Relaxed structures from a DFT study of interstitial O at the coincidence interface of Si-terminated CoSi2(111) with two sheets of graphene

They can include metastable forms and reference structures, such as a clean host or a free molecule. Learned potentials proposed many of the starting structures, and made any amorphous part.

A periodic cell (C84Co36OSi72), relaxed in r2SCAN+rVV10 with the first 69 atoms held:
193
Lattice="5.6295 9.7506 0 -11.259 0 0 0 0 20.6422" pbc="T T T"
C -9.938 0.454 15.361
C -2.432 0.453 15.366
C -4.844 0.918 15.366
C -1.091 0.918 15.361
C -7.257 1.382 15.364
C -3.504 1.382 15.369
C -9.669 1.847 15.358
C -5.916 1.847 15.364
C -8.33 2.31 15.364
C -0.823 2.311 15.358
C -3.235 2.775 15.366
C 0.517 2.775 15.361
C -5.648 3.239 15.358
C -1.894 3.239 15.364
C -8.061 3.704 15.366
C -4.308 3.704 15.361
C -6.72 4.168 15.361
C 0.786 4.169 15.366
C -1.627 4.632 15.364
C 2.126 4.632 15.369
C -4.04 5.097 15.358
C -0.287 5.098 15.364
C -6.452 5.561 15.358
C -2.7 5.56 15.364
C -5.112 6.025 15.361
C 2.394 6.025 15.366
C -0.019 6.489 15.358
C 3.735 6.489 15.364
C -2.432 6.954 15.366
C 1.321 6.954 15.361
C -4.844 7.419 15.366
C -1.091 7.419 15.361
C -3.504 7.883 15.369
C 4.002 7.883 15.364
C -5.916 8.348 15.364
C 1.59 8.347 15.358
C -0.823 8.812 15.358
C 2.929 8.811 15.364
C -3.236 9.276 15.366
C 0.517 9.275 15.361
C -1.895 9.74 15.364
C 5.611 9.74 15.358
Si -9.134 0.296 18.769
Si -5.378 0.299 18.769
Si -1.629 0.3 18.769
Si -3.504 3.547 18.769
Si 0.252 3.55 18.769
Si -7.258 3.551 18.769
Si -5.378 6.8 18.769
Si -1.629 6.801 18.769
Si 2.125 6.797 18.769
Co -9.133 2.464 19.424
Co -5.382 2.466 19.424
Co -1.626 2.467 19.424
Co -7.255 5.717 19.424
Co -3.503 5.714 19.424
Co 0.248 5.716 19.424
Co -5.382 8.966 19.424
Co -1.626 8.968 19.424
Co 2.126 8.964 19.424
Si -7.257 1.382 20.189
Si -3.504 1.382 20.186
Si 0.249 1.382 20.189
Si -5.38 4.632 20.189
Si -1.627 4.632 20.189
Si 2.126 4.632 20.186
Si -3.504 7.883 20.186
Si 0.249 7.883 20.189
Si 4.002 7.883 20.189
Si -9.131 2.463 1.067
Si -5.383 2.458 1.067
Si -1.635 2.464 1.067
Si -7.262 5.714 1.064
Si -3.503 5.713 1.064
Si 0.247 5.717 1.067
Si -5.383 8.968 1.062
Si -1.622 8.968 1.067
Si 2.116 8.967 1.067
Co 0.247 1.383 1.841
Co -5.382 4.628 1.83
Co -1.629 4.631 1.843
Co 2.124 4.631 1.841
Co -3.501 7.885 1.827
Co 3.996 7.884 1.83
Co -7.252 1.379 1.851
Co -3.514 1.379 1.851
Co 0.247 7.883 1.852
Si -5.382 6.801 2.538
Si -9.134 0.299 2.559
Si -5.384 0.292 2.624
Si -1.631 0.298 2.558
Si -7.258 3.549 2.574
Si -3.507 3.548 2.576
Si 0.247 3.549 2.571
Si -1.631 6.798 2.578
Si 2.124 6.797 2.577
Si 0.234 1.375 4.137
Si -5.396 4.615 4.125
Si -1.648 4.627 4.141
Si 2.114 4.627 4.14
Si -3.508 7.877 4.123
Si 3.974 7.878 4.124
Si -7.242 1.369 4.155
Si -3.553 1.371 4.154
Si 0.233 7.874 4.153
Co -1.674 0.296 4.849
Co -5.397 6.785 4.814
Co -9.12 0.294 4.852
Co -7.263 3.541 4.876
Co -3.53 3.541 4.877
Co 0.234 3.546 4.87
Co -1.645 6.798 4.881
Co 2.111 6.798 4.879
Co -5.397 0.263 4.959
Si -9.142 2.458 5.634
Si -1.65 2.46 5.634
Si -7.271 5.708 5.63
Si -3.522 5.708 5.631
Si 0.233 5.716 5.649
Si -5.397 8.976 5.555
Si -5.396 2.451 5.67
Si -1.657 8.942 5.717
Si 2.123 8.943 5.715
Si -1.669 0.307 7.145
Si -5.4 6.786 7.054
Si -9.132 0.3 7.152
Si -7.259 3.549 7.179
Si -3.537 3.55 7.179
Si 0.231 3.568 7.161
Si -1.636 6.772 7.172
Si 2.098 6.772 7.17
Si -5.398 0.218 7.267
Co -5.405 9.064 7.777
Co -9.131 2.465 7.916
Co -1.666 2.467 7.917
Co -7.253 5.731 7.923
Co -3.546 5.731 7.922
Co 0.231 5.708 7.937
Co -5.399 2.42 7.952
Co -1.74 8.896 8.054
Co 2.205 8.897 8.052
Si 0.231 1.472 8.483
Si -7.284 1.367 8.606
Si -3.514 1.369 8.598
Si -5.399 4.606 8.585
Si -1.669 4.624 8.589
Si 2.128 4.622 8.58
Si 0.232 7.864 8.647
Si -3.781 7.791 8.773
Si 4.243 7.784 8.792
O -5.399 8.168 9.518
C -6.209 0.424 12.026
C -2.456 0.425 12.04
C -8.623 0.89 12.045
C -4.869 0.889 12.02
C -7.282 1.353 12.021
C 0.224 1.353 12.05
C -9.694 1.818 12.039
C -2.188 1.818 12.026
C -4.602 2.282 12.019
C -0.848 2.282 12.028
C -7.013 2.747 12.019
C -3.261 2.747 12.018
C -5.674 3.21 12.027
C 1.833 3.211 12.02
C -8.086 3.676 12.022
C -0.58 3.674 12.013
C -2.994 4.14 12.025
C 0.76 4.139 12.015
C -1.652 4.604 12.017
C -7.818 5.069 12.04
C 1.028 5.532 12.023
C -1.384 5.997 12.032
C 2.369 5.997 12.037
C -0.044 6.46 12.031
C 2.637 7.39 12.05
C 0.224 7.854 12.036
C 1.566 8.318 12.04
C -0.848 8.783 12.043
C 1.834 9.711 12.032
C -5.405 4.604 12.05
C -4.065 5.068 12.055
C -6.478 5.533 12.068
C -3.797 6.461 12.088
C -6.208 6.924 12.104
C -2.456 6.926 12.064
C -4.868 7.389 12.128
C 3.978 7.853 12.076
C -2.188 8.319 12.066
C -4.6 8.783 12.12
C -3.262 9.247 12.081
C 4.247 9.248 12.072
C 5.587 9.711 12.089

A periodic cell (C84Co36OSi72), relaxed in r2SCAN+rVV10 with the first 69 atoms held:
193
Lattice="5.6295 9.7506 0 -11.259 0 0 0 0 20.6422" pbc="T T T"
C -9.938 0.454 15.361
C -2.432 0.453 15.366
C -4.844 0.918 15.366
C -1.091 0.918 15.361
C -7.257 1.382 15.364
C -3.504 1.382 15.369
C -9.669 1.847 15.358
C -5.916 1.847 15.364
C -8.33 2.31 15.364
C -0.823 2.311 15.358
C -3.235 2.775 15.366
C 0.517 2.775 15.361
C -5.648 3.239 15.358
C -1.894 3.239 15.364
C -8.061 3.704 15.366
C -4.308 3.704 15.361
C -6.72 4.168 15.361
C 0.786 4.169 15.366
C -1.627 4.632 15.364
C 2.126 4.632 15.369
C -4.04 5.097 15.358
C -0.287 5.098 15.364
C -6.452 5.561 15.358
C -2.7 5.56 15.364
C -5.112 6.025 15.361
C 2.394 6.025 15.366
C -0.019 6.489 15.358
C 3.735 6.489 15.364
C -2.432 6.954 15.366
C 1.321 6.954 15.361
C -4.844 7.419 15.366
C -1.091 7.419 15.361
C -3.504 7.883 15.369
C 4.002 7.883 15.364
C -5.916 8.348 15.364
C 1.59 8.347 15.358
C -0.823 8.812 15.358
C 2.929 8.811 15.364
C -3.236 9.276 15.366
C 0.517 9.275 15.361
C -1.895 9.74 15.364
C 5.611 9.74 15.358
Si -9.134 0.296 18.769
Si -5.378 0.299 18.769
Si -1.629 0.3 18.769
Si -3.504 3.547 18.769
Si 0.252 3.55 18.769
Si -7.258 3.551 18.769
Si -5.378 6.8 18.769
Si -1.629 6.801 18.769
Si 2.125 6.797 18.769
Co -9.133 2.464 19.424
Co -5.382 2.466 19.424
Co -1.626 2.467 19.424
Co -7.255 5.717 19.424
Co -3.503 5.714 19.424
Co 0.248 5.716 19.424
Co -5.382 8.966 19.424
Co -1.626 8.968 19.424
Co 2.126 8.964 19.424
Si -7.257 1.382 20.189
Si -3.504 1.382 20.186
Si 0.249 1.382 20.189
Si -5.38 4.632 20.189
Si -1.627 4.632 20.189
Si 2.126 4.632 20.186
Si -3.504 7.883 20.186
Si 0.249 7.883 20.189
Si 4.002 7.883 20.189
Si -9.132 2.461 1.067
Si -5.382 2.459 1.067
Si -1.632 2.464 1.067
Si -7.261 5.715 1.061
Si -3.502 5.714 1.064
Si 0.245 5.721 1.067
Si -5.382 8.969 1.064
Si -1.623 8.969 1.067
Si 2.118 8.97 1.066
Co 0.247 1.383 1.843
Co -5.381 4.629 1.83
Co -1.628 4.633 1.843
Co 2.123 4.632 1.839
Co -3.501 7.886 1.827
Co 3.997 7.886 1.83
Co -7.253 1.378 1.851
Co -3.507 1.382 1.851
Co 0.247 7.89 1.852
Si -5.382 6.8 2.538
Si -9.135 0.298 2.574
Si -5.379 0.302 2.625
Si -1.629 0.299 2.578
Si -7.257 3.549 2.558
Si -3.506 3.55 2.578
Si 0.247 3.549 2.571
Si -1.631 6.801 2.574
Si 2.123 6.8 2.558
Si 0.232 1.369 4.141
Si -5.392 4.612 4.125
Si -1.648 4.626 4.14
Si 2.109 4.623 4.136
Si -3.513 7.878 4.122
Si 3.978 7.883 4.124
Si -7.254 1.347 4.155
Si -3.519 1.374 4.152
Si 0.22 7.904 4.155
Co -7.262 3.512 4.849
Co -5.391 6.793 4.815
Co 2.091 6.814 4.85
Co -9.145 0.281 4.876
Co -1.648 0.286 4.881
Co -3.526 3.539 4.881
Co 0.229 3.539 4.87
Co -1.649 6.799 4.875
Co -5.372 0.305 4.959
Si -9.146 2.451 5.634
Si -1.65 2.453 5.649
Si -7.287 5.699 5.553
Si -3.521 5.71 5.631
Si 0.229 5.715 5.632
Si -5.394 8.956 5.63
Si -5.389 2.479 5.717
Si -1.637 8.962 5.669
Si 2.13 8.954 5.715
Si -7.277 3.515 7.148
Si -5.393 6.793 7.055
Si 2.086 6.802 7.148
Si -9.151 0.273 7.178
Si -1.636 0.308 7.171
Si -3.5 3.541 7.172
Si 0.208 3.527 7.161
Si -1.662 6.799 7.178
Si -5.338 0.328 7.267
Co -7.366 5.654 7.773
Co -9.149 2.434 7.918
Co -1.647 2.455 7.937
Co -3.555 5.714 7.924
Co 0.212 5.72 7.915
Co -5.41 8.925 7.922
Co -1.615 8.975 7.951
Co -5.396 2.573 8.055
Co 2.205 8.903 8.052
Si 2.021 4.575 8.48
Si -7.275 1.383 8.607
Si -3.515 1.378 8.645
Si 0.242 1.354 8.582
Si -1.657 4.642 8.587
Si -3.509 7.882 8.583
Si 0.238 7.869 8.597
Si -5.455 4.894 8.785
Si 4.183 7.699 8.785
O -6.601 6.111 9.517
C -6.144 0.438 12.021
C -2.391 0.438 12.037
C -8.558 0.903 12.022
C -4.804 0.902 12.027
C -7.216 1.367 12.022
C 0.29 1.367 12.029
C -9.629 1.832 12.026
C -2.123 1.832 12.025
C -4.537 2.296 12.04
C -0.783 2.296 12.022
C -3.196 2.76 12.03
C -9.361 3.224 12.031
C -0.514 3.688 12.011
C -2.928 4.153 12.031
C 0.826 4.152 12.021
C -1.587 4.617 12.011
C 1.094 5.546 12.031
C -1.318 6.011 12.015
C 0.022 6.474 12.021
C -2.391 6.939 12.029
C 0.29 7.867 12.025
C -2.123 8.332 12.025
C 1.631 8.331 12.041
C -0.783 8.796 12.02
C -3.196 9.26 12.03
C 1.899 9.724 12.034
C -6.948 2.76 12.051
C -5.609 3.223 12.067
C -8.02 3.689 12.059
C -5.341 4.617 12.099
C -7.752 5.081 12.098
C -3.999 5.082 12.067
C -6.412 5.546 12.138
C 2.435 6.009 12.065
C -3.731 6.474 12.062
C -6.143 6.939 12.132
C -4.805 7.403 12.089
C 2.702 7.403 12.066
C 4.044 7.867 12.09
C -4.536 8.796 12.056
C 4.312 9.261 12.059
C -5.608 9.725 12.053

A periodic cell (C84Co36OSi72), relaxed in r2SCAN+rVV10 with the first 69 atoms held:
193
Lattice="5.6295 9.7506 0 -11.259 0 0 0 0 20.6422" pbc="T T T"
C -9.938 0.454 15.361
C -2.432 0.453 15.366
C -4.844 0.918 15.366
C -1.091 0.918 15.361
C -7.257 1.382 15.364
C -3.504 1.382 15.369
C -9.669 1.847 15.358
C -5.916 1.847 15.364
C -8.33 2.31 15.364
C -0.823 2.311 15.358
C -3.235 2.775 15.366
C 0.517 2.775 15.361
C -5.648 3.239 15.358
C -1.894 3.239 15.364
C -8.061 3.704 15.366
C -4.308 3.704 15.361
C -6.72 4.168 15.361
C 0.786 4.169 15.366
C -1.627 4.632 15.364
C 2.126 4.632 15.369
C -4.04 5.097 15.358
C -0.287 5.098 15.364
C -6.452 5.561 15.358
C -2.7 5.56 15.364
C -5.112 6.025 15.361
C 2.394 6.025 15.366
C -0.019 6.489 15.358
C 3.735 6.489 15.364
C -2.432 6.954 15.366
C 1.321 6.954 15.361
C -4.844 7.419 15.366
C -1.091 7.419 15.361
C -3.504 7.883 15.369
C 4.002 7.883 15.364
C -5.916 8.348 15.364
C 1.59 8.347 15.358
C -0.823 8.812 15.358
C 2.929 8.811 15.364
C -3.236 9.276 15.366
C 0.517 9.275 15.361
C -1.895 9.74 15.364
C 5.611 9.74 15.358
Si -9.134 0.296 18.769
Si -5.378 0.299 18.769
Si -1.629 0.3 18.769
Si -3.504 3.547 18.769
Si 0.252 3.55 18.769
Si -7.258 3.551 18.769
Si -5.378 6.8 18.769
Si -1.629 6.801 18.769
Si 2.125 6.797 18.769
Co -9.133 2.464 19.424
Co -5.382 2.466 19.424
Co -1.626 2.467 19.424
Co -7.255 5.717 19.424
Co -3.503 5.714 19.424
Co 0.248 5.716 19.424
Co -5.382 8.966 19.424
Co -1.626 8.968 19.424
Co 2.126 8.964 19.424
Si -7.257 1.382 20.189
Si -3.504 1.382 20.186
Si 0.249 1.382 20.189
Si -5.38 4.632 20.189
Si -1.627 4.632 20.189
Si 2.126 4.632 20.186
Si -3.504 7.883 20.186
Si 0.249 7.883 20.189
Si 4.002 7.883 20.189
Si -9.134 2.468 1.064
Si -5.376 2.468 1.067
Si -1.633 2.47 1.066
Si -7.255 5.711 1.067
Si -3.504 5.708 1.067
Si 0.245 5.713 1.067
Si -5.385 8.963 1.061
Si -1.626 8.964 1.064
Si 2.123 8.969 1.066
Co -7.254 1.385 1.829
Co -3.506 1.389 1.849
Co 0.245 1.384 1.829
Co 2.125 4.632 1.841
Co -3.504 7.877 1.828
Co 0.249 7.882 1.843
Co 4 7.881 1.841
Co -5.375 4.628 1.852
Co -1.63 4.631 1.853
Si -9.135 0.298 2.537
Si -5.382 0.3 2.572
Si -1.629 0.3 2.555
Si -7.257 3.548 2.575
Si 0.249 3.548 2.578
Si -3.501 3.55 2.625
Si -5.38 6.798 2.559
Si -1.629 6.799 2.578
Si 2.124 6.798 2.571
Si -7.264 1.376 4.123
Si 0.227 1.381 4.123
Si 2.112 4.616 4.14
Si -3.513 7.86 4.123
Si 0.231 7.873 4.14
Si 3.987 7.87 4.137
Si -3.531 1.402 4.152
Si -5.374 4.596 4.157
Si -1.64 4.621 4.154
Co -9.142 0.292 4.813
Co -1.662 0.312 4.846
Co -5.399 0.297 4.873
Co -7.266 3.53 4.877
Co 0.231 3.534 4.88
Co -5.382 6.761 4.853
Co -1.647 6.786 4.881
Co 2.108 6.785 4.87
Co -3.492 3.551 4.96
Si -9.145 2.454 5.631
Si -7.266 5.699 5.634
Si 0.23 5.701 5.649
Si -5.409 8.949 5.551
Si -1.641 8.958 5.627
Si 2.107 8.962 5.631
Si -5.387 2.459 5.669
Si -1.618 2.451 5.716
Si -3.51 5.725 5.717
Si -9.141 0.291 7.052
Si -1.669 0.297 7.143
Si -5.411 0.297 7.176
Si -7.271 3.518 7.179
Si 0.245 3.555 7.171
Si -5.393 6.766 7.153
Si -1.621 6.786 7.173
Si 2.089 6.773 7.161
Si -3.453 3.571 7.268
Co -5.491 8.91 7.77
Co -9.159 2.42 7.925
Co -7.267 5.682 7.917
Co 0.234 5.701 7.938
Co -1.673 8.961 7.917
Co 2.09 8.966 7.914
Co -5.363 2.471 7.952
Co -1.537 2.395 8.055
Co -3.514 5.812 8.053
Si 3.901 7.823 8.485
Si -7.258 1.377 8.59
Si -3.509 1.364 8.598
Si -5.395 4.629 8.599
Si 2.124 4.601 8.579
Si 0.221 7.889 8.579
Si -1.633 4.622 8.654
Si 0.448 1.185 8.795
Si -3.573 8.128 8.764
O -4.7 9.332 9.513
C -6.25 0.406 12.029
C -2.497 0.407 12.04
C -4.91 0.871 12.017
C -7.323 1.335 12.033
C -2.229 1.8 12.041
C -4.642 2.264 12.017
C -7.054 2.729 12.018
C -3.302 2.729 12.023
C -5.714 3.192 12.018
C 1.792 3.192 12.033
C -8.127 3.657 12.018
C -0.62 3.656 12.033
C -3.034 4.121 12.026
C 0.72 4.12 12.025
C -5.446 4.586 12.025
C -1.693 4.585 12.025
C -7.859 5.051 12.014
C -4.105 5.05 12.036
C -6.519 5.515 12.027
C 0.987 5.514 12.016
C -1.424 5.979 12.033
C 2.328 5.978 12.011
C -0.084 6.442 12.026
C -6.25 6.907 12.05
C 2.596 7.372 12.016
C 0.184 7.836 12.025
C 3.937 7.836 12.04
C 1.525 8.3 12.02
C -0.889 8.764 12.043
C 1.793 9.693 12.021
C -8.663 0.87 12.074
C 0.183 1.334 12.087
C -9.734 1.799 12.069
C -0.889 2.264 12.056
C -3.837 6.442 12.064
C -2.496 6.907 12.061
C -4.909 7.372 12.09
C -2.229 8.3 12.073
C -4.642 8.763 12.136
C -3.302 9.228 12.111
C 4.206 9.229 12.067
C 5.544 9.692 12.118

A slab (C84Co36Si72), relaxed in r2SCAN+rVV10 with the first 69 atoms held:
192
Lattice="5.6295 9.7506 0 -11.259 0 0 0 0 30.24" pbc="T T F"
C -9.938 0.454 9.83
C -2.432 0.453 9.834
C -4.844 0.918 9.834
C -1.091 0.918 9.83
C -7.257 1.382 9.833
C -3.504 1.382 9.837
C -9.669 1.847 9.827
C -5.916 1.847 9.832
C -8.33 2.31 9.832
C -0.823 2.311 9.827
C -3.235 2.775 9.834
C 0.518 2.775 9.83
C -5.648 3.239 9.827
C -1.894 3.239 9.832
C -8.061 3.704 9.834
C -4.308 3.704 9.83
C -6.72 4.168 9.83
C 0.786 4.168 9.834
C -1.627 4.632 9.833
C 2.126 4.632 9.837
C -4.04 5.097 9.827
C -0.287 5.098 9.832
C -6.453 5.561 9.827
C -2.7 5.56 9.832
C -5.112 6.025 9.83
C 2.394 6.025 9.834
C -0.019 6.489 9.827
C 3.735 6.489 9.832
C -2.432 6.954 9.834
C 1.321 6.954 9.83
C -4.844 7.419 9.834
C -1.091 7.418 9.83
C -3.504 7.883 9.837
C 4.002 7.883 9.833
C -5.916 8.348 9.832
C 1.59 8.347 9.827
C -0.823 8.811 9.827
C 2.929 8.811 9.832
C -3.235 9.275 9.834
C 0.518 9.275 9.83
C -1.894 9.74 9.832
C 5.611 9.74 9.827
Si -9.134 0.296 13.237
Si -5.378 0.3 13.237
Si -1.629 0.3 13.237
Si -3.504 3.547 13.237
Si 0.252 3.55 13.237
Si -7.258 3.551 13.237
Si -5.378 6.8 13.237
Si -1.629 6.801 13.237
Si 2.125 6.797 13.237
Co -9.133 2.464 13.892
Co -5.382 2.466 13.892
Co -1.626 2.467 13.892
Co -7.255 5.717 13.892
Co -3.503 5.714 13.892
Co 0.248 5.716 13.892
Co -5.382 8.966 13.892
Co -1.626 8.967 13.892
Co 2.126 8.964 13.892
Si -7.257 1.382 14.658
Si -3.504 1.382 14.655
Si 0.249 1.382 14.657
Si -5.38 4.632 14.657
Si -1.627 4.632 14.658
Si 2.126 4.632 14.655
Si -3.504 7.883 14.655
Si 0.249 7.883 14.657
Si 4.002 7.883 14.658
C -6.249 0.333 6.46
C -2.496 0.333 6.461
C -8.662 0.797 6.46
C -4.909 0.797 6.461
C -7.322 1.262 6.461
C 0.185 1.262 6.46
C -9.734 1.726 6.46
C -2.228 1.726 6.46
C -4.641 2.19 6.46
C -0.888 2.19 6.46
C -7.053 2.655 6.46
C -3.301 2.654 6.461
C -5.713 3.119 6.46
C 1.793 3.119 6.46
C -8.126 3.583 6.461
C -0.62 3.583 6.46
C -3.032 4.048 6.46
C 0.72 4.047 6.461
C -5.445 4.512 6.46
C -1.692 4.512 6.461
C -7.858 4.976 6.46
C -4.105 4.976 6.46
C -6.517 5.44 6.46
C 0.989 5.44 6.46
C -1.424 5.905 6.46
C 2.329 5.905 6.461
C -3.837 6.369 6.46
C -0.084 6.369 6.46
C -6.249 6.833 6.46
C -2.496 6.833 6.461
C -4.909 7.298 6.461
C 2.597 7.298 6.46
C 0.184 7.762 6.46
C 3.937 7.762 6.461
C -2.228 8.226 6.46
C 1.525 8.226 6.46
C -4.641 8.691 6.46
C -0.888 8.69 6.46
C -3.301 9.155 6.461
C 4.206 9.155 6.46
C 1.793 9.619 6.46
C 5.546 9.619 6.46
Si -9.135 2.464 16.178
Si -5.382 2.465 16.178
Si -1.628 2.465 16.178
Si -7.258 5.715 16.178
Si -3.505 5.715 16.178
Si 0.247 5.715 16.178
Si -5.382 8.965 16.178
Si -1.629 8.965 16.178
Si 2.124 8.965 16.178
Co -7.258 1.382 16.955
Co -3.505 1.382 16.953
Co 0.249 1.382 16.954
Co -5.381 4.632 16.954
Co -1.628 4.632 16.955
Co 2.125 4.632 16.953
Co -3.505 7.882 16.953
Co 0.249 7.882 16.954
Co 4.002 7.882 16.955
Si -9.134 0.299 17.687
Si -5.381 0.299 17.687
Si -1.628 0.299 17.687
Si -7.258 3.549 17.687
Si -3.505 3.549 17.687
Si 0.249 3.549 17.687
Si -5.381 6.799 17.687
Si -1.628 6.799 17.687
Si 2.125 6.799 17.687
Si -7.271 1.372 19.256
Si -3.518 1.372 19.254
Si 0.235 1.372 19.256
Si -5.395 4.622 19.255
Si -1.642 4.622 19.256
Si 2.111 4.622 19.254
Si -3.518 7.872 19.254
Si 0.235 7.872 19.255
Si 3.988 7.872 19.256
Co -9.148 0.289 19.988
Co -5.395 0.289 19.988
Co -1.642 0.289 19.988
Co -7.271 3.539 19.988
Co -3.518 3.539 19.988
Co 0.235 3.539 19.988
Co -5.394 6.789 19.988
Co -1.642 6.789 19.988
Co 2.111 6.789 19.988
Si -9.147 2.456 20.762
Si -5.394 2.456 20.762
Si -1.641 2.456 20.762
Si -7.27 5.706 20.762
Si -3.518 5.706 20.762
Si 0.235 5.706 20.762
Si -5.394 8.956 20.762
Si -1.641 8.956 20.762
Si 2.112 8.956 20.762
Si -9.148 0.288 22.29
Si -5.395 0.288 22.29
Si -1.642 0.288 22.29
Si -7.272 3.538 22.29
Si -3.519 3.538 22.29
Si 0.234 3.538 22.29
Si -5.395 6.789 22.29
Si -1.642 6.789 22.29
Si 2.111 6.789 22.29
Co -9.149 2.454 23.044
Co -5.396 2.454 23.044
Co -1.643 2.454 23.044
Co -7.272 5.704 23.044
Co -3.519 5.704 23.044
Co 0.234 5.704 23.044
Co -5.396 8.955 23.044
Co -1.643 8.955 23.044
Co 2.11 8.955 23.044
Si -7.273 1.371 23.7
Si -3.52 1.371 23.7
Si 0.233 1.371 23.7
Si -5.396 4.621 23.7
Si -1.643 4.621 23.7
Si 2.11 4.621 23.7
Si -3.52 7.871 23.7
Si 0.233 7.871 23.7
Si 3.986 7.871 23.7

A slab (C84Co36OSi72), relaxed in r2SCAN+rVV10 with the first 69 atoms held:
193
Lattice="5.6295 9.7506 0 -11.259 0 0 0 0 30.24" pbc="T T F"
C -9.938 0.454 9.83
C -2.432 0.453 9.834
C -4.844 0.918 9.834
C -1.091 0.918 9.83
C -7.257 1.382 9.833
C -3.504 1.382 9.837
C -9.669 1.847 9.827
C -5.916 1.847 9.832
C -8.33 2.31 9.832
C -0.823 2.311 9.827
C -3.235 2.775 9.834
C 0.517 2.775 9.83
C -5.648 3.239 9.827
C -1.894 3.239 9.832
C -8.061 3.704 9.834
C -4.308 3.704 9.83
C -6.72 4.168 9.83
C 0.786 4.169 9.834
C -1.627 4.632 9.833
C 2.126 4.632 9.837
C -4.04 5.097 9.827
C -0.287 5.098 9.832
C -6.452 5.561 9.827
C -2.7 5.56 9.832
C -5.112 6.025 9.83
C 2.394 6.025 9.834
C -0.019 6.489 9.827
C 3.735 6.489 9.832
C -2.432 6.954 9.834
C 1.321 6.954 9.83
C -4.844 7.419 9.834
C -1.091 7.419 9.83
C -3.504 7.883 9.837
C 4.002 7.883 9.833
C -5.916 8.348 9.832
C 1.59 8.347 9.827
C -0.823 8.812 9.827
C 2.929 8.811 9.832
C -3.236 9.276 9.834
C 0.517 9.275 9.83
C -1.895 9.74 9.832
C 5.611 9.74 9.827
Si -9.134 0.296 13.237
Si -5.378 0.299 13.237
Si -1.629 0.3 13.237
Si -3.504 3.547 13.237
Si 0.252 3.55 13.237
Si -7.258 3.551 13.237
Si -5.378 6.8 13.237
Si -1.629 6.801 13.237
Si 2.125 6.797 13.237
Co -9.133 2.464 13.892
Co -5.382 2.466 13.892
Co -1.626 2.467 13.892
Co -7.255 5.717 13.892
Co -3.503 5.714 13.892
Co 0.248 5.716 13.892
Co -5.382 8.966 13.892
Co -1.626 8.968 13.892
Co 2.126 8.964 13.892
Si -7.257 1.382 14.658
Si -3.504 1.382 14.655
Si 0.249 1.382 14.657
Si -5.38 4.632 14.657
Si -1.627 4.632 14.658
Si 2.126 4.632 14.655
Si -3.504 7.883 14.655
Si 0.249 7.883 14.657
Si 4.002 7.883 14.658
C -6.313 0.459 6.462
C -2.56 0.459 6.462
C -8.725 0.924 6.463
C -4.972 0.923 6.462
C -7.385 1.388 6.463
C 0.121 1.388 6.463
C -9.798 1.852 6.463
C -2.291 1.852 6.462
C -4.704 2.316 6.462
C -0.951 2.316 6.463
C -7.117 2.781 6.462
C -3.364 2.781 6.462
C -5.776 3.245 6.462
C 1.73 3.245 6.463
C -8.189 3.709 6.463
C -0.683 3.709 6.463
C -3.095 4.174 6.462
C 0.657 4.174 6.463
C -5.508 4.638 6.462
C -1.755 4.638 6.463
C -7.921 5.102 6.462
C -4.168 5.102 6.462
C -6.581 5.567 6.462
C 0.925 5.567 6.463
C -1.487 6.031 6.463
C 2.266 6.031 6.463
C -3.9 6.495 6.462
C -0.147 6.495 6.463
C -6.313 6.96 6.462
C -2.56 6.959 6.463
C -4.972 7.424 6.462
C 2.534 7.424 6.462
C 0.121 7.888 6.462
C 3.874 7.888 6.462
C -2.291 8.352 6.462
C 1.462 8.352 6.462
C -4.704 8.817 6.462
C -0.951 8.817 6.462
C -3.364 9.281 6.463
C 4.142 9.281 6.462
C 1.73 9.745 6.462
C 5.483 9.745 6.463
Si -9.133 2.463 16.179
Si -5.385 2.466 16.176
Si -1.626 2.466 16.178
Si -7.258 5.712 16.178
Si -3.507 5.715 16.18
Si 0.248 5.713 16.178
Si -5.38 8.966 16.178
Si -1.631 8.967 16.175
Si 2.125 8.965 16.176
Co -3.504 1.382 16.949
Co -7.258 1.381 16.953
Co 0.25 1.381 16.957
Co -5.385 4.631 16.96
Co -1.628 4.632 16.957
Co 2.126 4.63 16.956
Co -3.506 7.885 16.958
Co 0.248 7.882 16.951
Co 4.003 7.881 16.951
Si -9.132 0.3 17.705
Si -5.381 0.299 17.68
Si -1.628 0.297 17.68
Si -7.26 3.545 17.705
Si -3.506 3.548 17.684
Si 0.249 3.547 17.697
Si -5.381 6.799 17.689
Si -1.629 6.799 17.684
Si 2.126 6.799 17.681
Si -7.271 1.374 19.248
Si -3.514 1.374 19.248
Si 0.237 7.869 19.249
Si 3.992 7.871 19.249
Si 0.243 1.376 19.259
Si -5.405 4.618 19.261
Si -1.631 4.617 19.259
Si 2.113 4.616 19.258
Si -3.518 7.886 19.26
Co -9.142 0.309 20.016
Co -5.393 0.289 19.976
Co -1.636 0.289 19.978
Co -7.285 3.526 20.016
Co -3.517 3.541 19.983
Co 0.247 3.533 20.003
Co -5.395 6.791 19.993
Co -1.642 6.788 19.983
Co 2.116 6.786 19.979
Si -1.633 8.959 20.749
Si 2.118 8.954 20.74
Si -5.391 2.449 20.75
Si -9.154 2.462 20.846
Si -1.637 2.456 20.758
Si -7.269 5.701 20.762
Si -3.515 5.706 20.758
Si 0.239 5.704 20.759
Si -5.388 8.96 20.761
Si -9.127 0.298 22.299
Si -5.356 0.268 22.262
Si -1.645 0.286 22.273
Si -7.268 3.516 22.299
Si -3.521 3.535 22.28
Si 0.256 3.527 22.309
Si -5.396 6.79 22.296
Si -1.639 6.794 22.281
Si 2.112 6.794 22.274
Co -5.402 2.432 23.029
Co -1.646 2.465 23.041
Co -7.267 5.686 23.044
Co -3.514 5.703 23.041
Co 0.225 5.704 23.042
Co 2.131 8.944 23.023
Co -5.377 8.961 23.043
Co -1.625 8.974 23.028
Co -9.171 2.468 23.225
Si 0.149 1.338 23.697
Si -3.514 1.365 23.69
Si -5.38 4.611 23.683
Si -1.655 4.628 23.695
Si 2.098 4.713 23.699
Si -3.502 7.865 23.681
Si 0.242 7.871 23.69
Si 4 7.864 23.705
Si -7.16 1.308 23.868
O -8.26 1.943 24.852
